Relaxed structures: P63/mmc InGaO3(11-20) on P-43m Cu3TaTe4(100)

1 cell of InGaO3(11-20) on 2 of Cu3TaTe4(100), with [1-100] along [001]; the film is strained by +2.7% and −1.8% in the plane and −0.3% along its normal. The learned potential PET-MAD placed the film on the substrate, for up to three pairs of terminations. DFT then relaxed up to 6 Å on each side of the interface, with the rest of the substrate held and the rest of the film rigid, and the same atoms of each slab alone.

The interface (24 Cu, 22 Ga, 22 In, 66 O, 8 Ta and 32 Te atoms), relaxed in r2SCAN+rVV10:
174
Lattice="0 5.9073 0 -11.8146 0 0 0 0 56" pbc="T T F"
Cu -2.958 2.953 7.403
Te -10.353 1.448 8.425
Te -7.371 4.463 8.431
Te -4.544 1.391 8.474
Te -1.373 4.515 8.474
Cu -11.797 2.9 9.992
Ta -8.864 2.954 9.966
Cu -5.928 3.001 9.994
Ta -2.958 2.953 10.033
Cu -8.869 5.906 9.981
Cu -2.961 5.907 9.993
Te -7.33 1.423 11.52
Te -1.429 1.41 11.533
Te -10.402 4.48 11.523
Te -4.487 4.492 11.536
Cu -8.861 2.954 12.943
Cu -2.954 2.954 12.943
Te -10.391 1.424 14.366
Te -4.484 1.424 14.366
Te -7.331 4.484 14.366
Te -1.424 4.484 14.366
Cu -8.861 0 15.896
Cu -2.954 0 15.896
Ta -8.861 2.954 15.896
Cu -5.907 2.954 15.896
Ta -2.954 2.954 15.896
Cu 0 2.954 15.896
Te -7.331 1.424 17.426
Te -1.424 1.424 17.426
Te -10.391 4.484 17.426
Te -4.484 4.484 17.426
Cu -8.861 2.954 18.85
Cu -2.954 2.954 18.85
Te -10.391 1.424 20.274
Te -4.484 1.424 20.274
Te -7.331 4.484 20.274
Te -1.424 4.484 20.274
Cu -8.861 0 21.803
Cu -2.954 0 21.803
Ta -8.861 2.954 21.803
Cu -5.907 2.954 21.803
Ta -2.954 2.954 21.803
Cu 0 2.954 21.803
Te -7.331 1.424 23.333
Te -1.424 1.424 23.333
Te -10.391 4.484 23.333
Te -4.484 4.484 23.333
Cu -8.861 2.954 24.757
Cu -2.954 2.954 24.757
Te -4.51 1.388 26.093
Te -10.403 1.455 26.205
Te -1.417 4.421 26.207
Te -7.371 4.509 26.168
Cu -5.875 2.986 27.587
Cu -3.015 5.85 27.631
Cu -8.872 0.038 27.719
Ta -2.99 2.878 27.697
Ta -8.868 2.98 27.74
Cu -11.799 2.951 27.799
Te -1.474 1.297 29.159
Te -7.226 1.435 29.172
Te -4.489 4.408 29.192
Te -10.338 4.53 29.316
Cu -8.179 3.56 30.398
O -7.076 4.569 31.763
O -9.162 2.494 31.983
O -1.045 2.801 32.011
O -3.234 5.012 32.024
O -11.338 0.651 32.069
In -7.769 0.763 32.09
O -5.542 0.8 32.109
In -1.86 0.78 32.084
Ga -5.12 4.909 32.113
Ga -11.04 2.477 32.246
O -3.202 1.77 33.533
In -2.271 3.741 33.536
O -9.057 5.704 33.526
Ga -5.144 1.81 33.643
In -8.211 3.718 33.605
O -5.105 3.751 33.616
O -10.886 3.717 33.704
Ga -11.04 5.627 33.654
O -7.1 1.902 33.791
O -1.168 5.575 33.798
O -7.095 4.747 35.25
O -10.97 0.767 35.281
In -8.155 0.785 35.315
O -5.096 0.77 35.28
In -2.265 0.759 35.297
Ga -11.079 2.721 35.345
O -9.141 2.729 35.348
O -1.185 2.699 35.262
Ga -5.165 4.72 35.304
O -3.242 4.69 35.306
Ga -5.155 1.745 36.942
O -3.217 1.746 36.946
O -7.093 1.78 36.944
In -8.107 3.728 36.943
O -5.154 3.696 36.941
In -2.201 3.722 36.946
O -11.06 3.757 36.945
Ga -11.061 5.706 36.945
O -9.123 5.675 36.943
O -1.183 5.699 36.946
O -5.154 0.742 38.597
O -11.06 0.803 38.602
In -8.107 0.774 38.6
In -2.201 0.769 38.602
O -9.123 2.721 38.599
O -1.183 2.746 38.602
Ga -11.061 2.752 38.601
O -7.093 4.734 38.6
Ga -5.155 4.698 38.598
O -3.217 4.699 38.602
Ga -5.155 1.745 40.254
O -3.217 1.746 40.258
O -7.093 1.78 40.256
In -8.107 3.728 40.256
O -5.154 3.696 40.254
In -2.201 3.722 40.258
O -11.06 3.757 40.258
Ga -11.061 5.706 40.257
O -9.123 5.675 40.255
O -1.183 5.699 40.259
O -5.154 0.742 41.91
O -11.06 0.803 41.914
In -8.107 0.774 41.912
In -2.201 0.769 41.914
O -9.123 2.721 41.912
O -1.183 2.746 41.915
Ga -11.061 2.752 41.913
O -7.093 4.734 41.912
Ga -5.155 4.698 41.91
O -3.217 4.699 41.914
Ga -5.155 1.744 43.566
O -3.217 1.746 43.57
O -7.093 1.78 43.569
In -8.107 3.728 43.568
O -5.154 3.696 43.566
In -2.201 3.722 43.57
O -11.06 3.757 43.57
Ga -11.061 5.706 43.569
O -9.123 5.675 43.568
O -1.183 5.699 43.571
O -10.988 0.755 45.242
In -8.163 0.788 45.195
O -5.087 0.786 45.239
In -2.255 0.752 45.201
Ga -11.072 2.711 45.184
O -9.138 2.745 45.191
Ga -5.165 4.738 45.183
O -3.23 4.702 45.19
O -1.188 2.695 45.258
O -7.094 4.757 45.258
O -7.083 1.928 46.691
O -1.173 5.518 46.693
Ga -5.134 1.868 46.862
O -10.927 3.655 46.87
O -5.018 3.792 46.869
Ga -11.037 5.579 46.864
O -3.182 1.762 46.956
In -8.188 3.728 46.992
In -2.281 3.719 46.994
O -9.087 5.684 46.955
Ga -11.023 2.393 48.307
Ga -5.117 5.051 48.308
In -1.847 0.747 48.382
In -7.756 0.793 48.382
O -11.389 0.568 48.472
O -5.483 0.968 48.469
O -9.149 2.41 48.558
O -1.072 2.715 48.597
O -6.98 4.73 48.595
O -3.242 5.037 48.558

The strained slab of P63/mmc InGaO3(11-20) alone (22 Ga, 22 In and 66 O atoms), relaxed in r2SCAN+rVV10:
110
Lattice="0 5.9073 0 -11.8146 0 0 0 0 30.24" pbc="T T F"
O -9.176 2.398 6.815
O -1.095 2.696 6.798
O -7.001 4.718 6.798
O -3.268 5.016 6.815
O -11.409 0.556 6.91
O -5.502 0.95 6.909
In -1.874 0.726 7.002
In -7.782 0.78 7.003
Ga -11.049 2.376 7.071
Ga -5.142 5.037 7.07
O -3.207 1.736 8.422
In -8.222 3.714 8.388
In -2.314 3.699 8.389
O -9.114 5.676 8.422
Ga -5.156 1.852 8.512
O -10.938 3.641 8.505
O -5.029 3.772 8.503
Ga -11.063 5.562 8.513
O -7.103 1.915 8.682
O -1.195 5.498 8.682
O -11.015 0.737 10.136
O -5.113 0.768 10.134
O -1.204 2.68 10.118
O -7.11 4.736 10.114
In -2.272 0.735 10.178
In -8.181 0.77 10.181
Ga -11.093 2.696 10.191
O -9.164 2.724 10.187
Ga -5.185 4.718 10.188
O -3.255 4.686 10.189
Ga -5.176 1.726 11.805
O -3.238 1.727 11.808
O -7.113 1.762 11.807
O -11.081 3.738 11.808
In -8.128 3.709 11.806
O -5.175 3.677 11.804
In -2.221 3.703 11.809
Ga -11.081 5.687 11.808
O -9.144 5.656 11.806
O -1.204 5.681 11.809
O -5.175 0.723 13.46
In -2.221 0.75 13.465
O -11.081 0.784 13.464
In -8.128 0.755 13.462
Ga -11.081 2.733 13.464
O -9.144 2.702 13.462
O -1.204 2.727 13.465
O -7.113 4.715 13.463
Ga -5.176 4.679 13.461
O -3.238 4.68 13.465
Ga -5.176 1.726 15.117
O -3.238 1.727 15.121
O -7.113 1.762 15.119
O -11.081 3.738 15.12
In -8.128 3.709 15.118
O -5.175 3.677 15.116
In -2.221 3.703 15.121
Ga -11.081 5.687 15.12
O -9.144 5.656 15.118
O -1.204 5.681 15.121
O -5.175 0.723 16.772
In -2.221 0.75 16.777
O -11.081 0.784 16.776
In -8.128 0.755 16.775
Ga -11.081 2.733 16.776
O -9.144 2.702 16.774
O -1.204 2.727 16.778
O -7.113 4.715 16.775
Ga -5.176 4.679 16.773
O -3.238 4.68 16.777
Ga -5.176 1.726 18.429
O -3.238 1.727 18.433
O -7.113 1.762 18.431
O -11.081 3.738 18.433
In -8.128 3.709 18.431
O -5.175 3.677 18.428
In -2.221 3.703 18.433
Ga -11.081 5.687 18.432
O -9.144 5.656 18.43
O -1.204 5.681 18.434
Ga -11.093 2.692 20.046
Ga -5.186 4.719 20.045
O -11.009 0.736 20.105
In -2.276 0.733 20.064
In -8.184 0.769 20.057
O -5.108 0.767 20.102
O -9.159 2.726 20.054
O -1.209 2.676 20.121
O -7.115 4.738 20.121
O -3.251 4.683 20.053
O -7.104 1.909 21.554
O -1.194 5.499 21.556
Ga -5.155 1.849 21.724
O -10.948 3.636 21.733
O -5.039 3.773 21.732
Ga -11.058 5.559 21.726
O -3.203 1.743 21.818
O -9.108 5.665 21.817
In -8.209 3.709 21.855
In -2.302 3.7 21.856
In -1.868 0.728 23.244
In -7.777 0.774 23.245
Ga -11.044 2.374 23.17
Ga -5.138 5.032 23.171
O -11.41 0.549 23.335
O -5.504 0.949 23.332
O -9.17 2.391 23.421
O -3.263 5.018 23.42
O -1.093 2.696 23.459
O -7.001 4.711 23.458
